Relaxed surfaces of RbLi2Sc3O6 (P63/mmc)

Miller indices refer to the conventional cell with roughly a = 3.1 Å, c = 32.2 Å. A slab's termination, or an adsorbate's site, needn't be the most stable one. Unless it was free, the lattice is the bulk crystal's, which may come from another functional.

A (0001) slab (8 Li, 24 O, 4 Rb and 12 Sc atoms), relaxed in r2SCAN+rVV10:
48
Lattice="3.1425 0 0 0 5.443 0 0 0 48.0288" pbc="T T F"
Rb 0 5.345 8.209
O 1.571 0.884 10.027
O 0 3.68 10.108
Sc 0 1.85 11.09
Sc 1.571 4.544 11.229
O 0 0.05 12.276
O 1.571 2.709 12.253
Li 1.571 0.968 13.531
Li 0 3.576 13.607
O 0 1.827 14.878
O 1.571 4.52 14.873
Sc 1.571 2.721 16
Sc 0 5.442 15.958
O 1.571 0.899 17.078
O 0 3.635 17.088
Li 0 1.799 18.396
Li 1.571 4.554 18.379
O 0 0.001 19.692
O 1.571 2.716 19.693
Sc 1.571 0.905 20.8
Sc 0 3.626 20.791
O 0 1.813 21.902
O 1.571 4.533 21.898
Rb 1.571 2.719 24.014
Rb 0 5.441 24.015
O 0 1.811 26.131
O 1.571 4.535 26.127
Sc 1.571 0.905 27.237
Sc 0 3.627 27.229
O 1.571 2.723 28.336
O 0 5.437 28.336
Li 0 1.832 29.65
Li 1.571 4.52 29.633
O 1.571 0.913 30.941
O 0 3.621 30.951
Sc 0 0 32.029
Sc 1.571 2.72 32.07
O 0 1.799 33.156
O 1.571 4.549 33.151
Li 1.571 0.854 34.422
Li 0 3.69 34.498
O 1.571 2.772 35.752
O 0 5.43 35.776
Sc 0 1.822 36.8
Sc 1.571 4.571 36.938
O 1.571 0.959 37.921
O 0 3.605 38.002
Rb 1.571 2.624 39.82

A (0001) slab (16 Li, 48 O, 8 Rb and 24 Sc atoms), relaxed in r2SCAN+rVV10 with the first 50 atoms held:
96
Lattice="3.1425 0 0 0 5.443 0 0 0 80.1577" pbc="T T F"
Rb 0 0 24.014
Rb 1.571 2.722 24.014
O 0 1.814 26.128
O 1.571 4.536 26.128
Sc 1.571 0.907 27.232
Sc 0 3.629 27.232
O 0 0 28.336
O 1.571 2.722 28.336
Li 0 1.814 29.639
Li 1.571 4.536 29.639
O 1.571 0.907 30.943
O 0 3.629 30.943
Sc 0 0 32.047
Sc 1.571 2.722 32.047
O 0 1.814 33.15
O 1.571 4.536 33.15
Li 1.571 0.907 34.454
Li 0 3.629 34.454
O 0 0 35.758
O 1.571 2.722 35.758
Sc 0 1.814 36.861
Sc 1.571 4.536 36.861
O 1.571 0.907 37.965
O 0 3.629 37.965
Rb 0 0 40.079
Rb 1.571 2.722 40.079
O 1.571 0.907 42.193
O 0 3.629 42.193
Sc 0 1.814 43.297
Sc 1.571 4.536 43.297
O 0 0 44.4
O 1.571 2.722 44.4
Li 1.571 0.907 45.704
Li 0 3.629 45.704
O 0 1.814 47.007
O 1.571 4.536 47.007
Sc 0 0 48.111
Sc 1.571 2.722 48.111
O 1.571 0.907 49.215
O 0 3.629 49.215
Li 0 1.814 50.518
Li 1.571 4.536 50.518
O 0 0 51.822
O 1.571 2.722 51.822
Sc 1.571 0.907 52.925
Sc 0 3.629 52.925
O 0 1.814 54.029
O 1.571 4.536 54.029
Rb 0 0 56.143
Rb 1.571 2.722 56.143
Rb 0 5.345 8.209
O 1.571 0.884 10.027
O 0 3.68 10.108
Sc 0 1.85 11.09
Sc 1.571 4.544 11.229
O 0 0.05 12.276
O 1.571 2.709 12.253
Li 1.571 0.968 13.531
Li 0 3.576 13.607
O 0 1.827 14.878
O 1.571 4.52 14.873
Sc 1.571 2.721 16
Sc 0 5.442 15.958
O 1.571 0.899 17.078
O 0 3.635 17.088
Li 0 1.799 18.396
Li 1.571 4.554 18.379
O 0 0.001 19.692
O 1.571 2.716 19.693
Sc 1.571 0.905 20.8
Sc 0 3.626 20.791
O 0 1.813 21.902
O 1.571 4.533 21.898
O 0 1.811 58.259
O 1.571 4.535 58.256
Sc 1.571 0.905 59.366
Sc 0 3.627 59.358
O 1.571 2.723 60.465
O 0 5.437 60.465
Li 0 1.832 61.779
Li 1.571 4.52 61.762
O 1.571 0.913 63.069
O 0 3.621 63.08
Sc 0 0 64.158
Sc 1.571 2.72 64.199
O 0 1.799 65.285
O 1.571 4.549 65.28
Li 1.571 0.854 66.551
Li 0 3.69 66.627
O 1.571 2.772 67.881
O 0 5.43 67.905
Sc 0 1.822 68.929
Sc 1.571 4.571 69.067
O 1.571 0.959 70.049
O 0 3.605 70.131
Rb 1.571 2.624 71.948
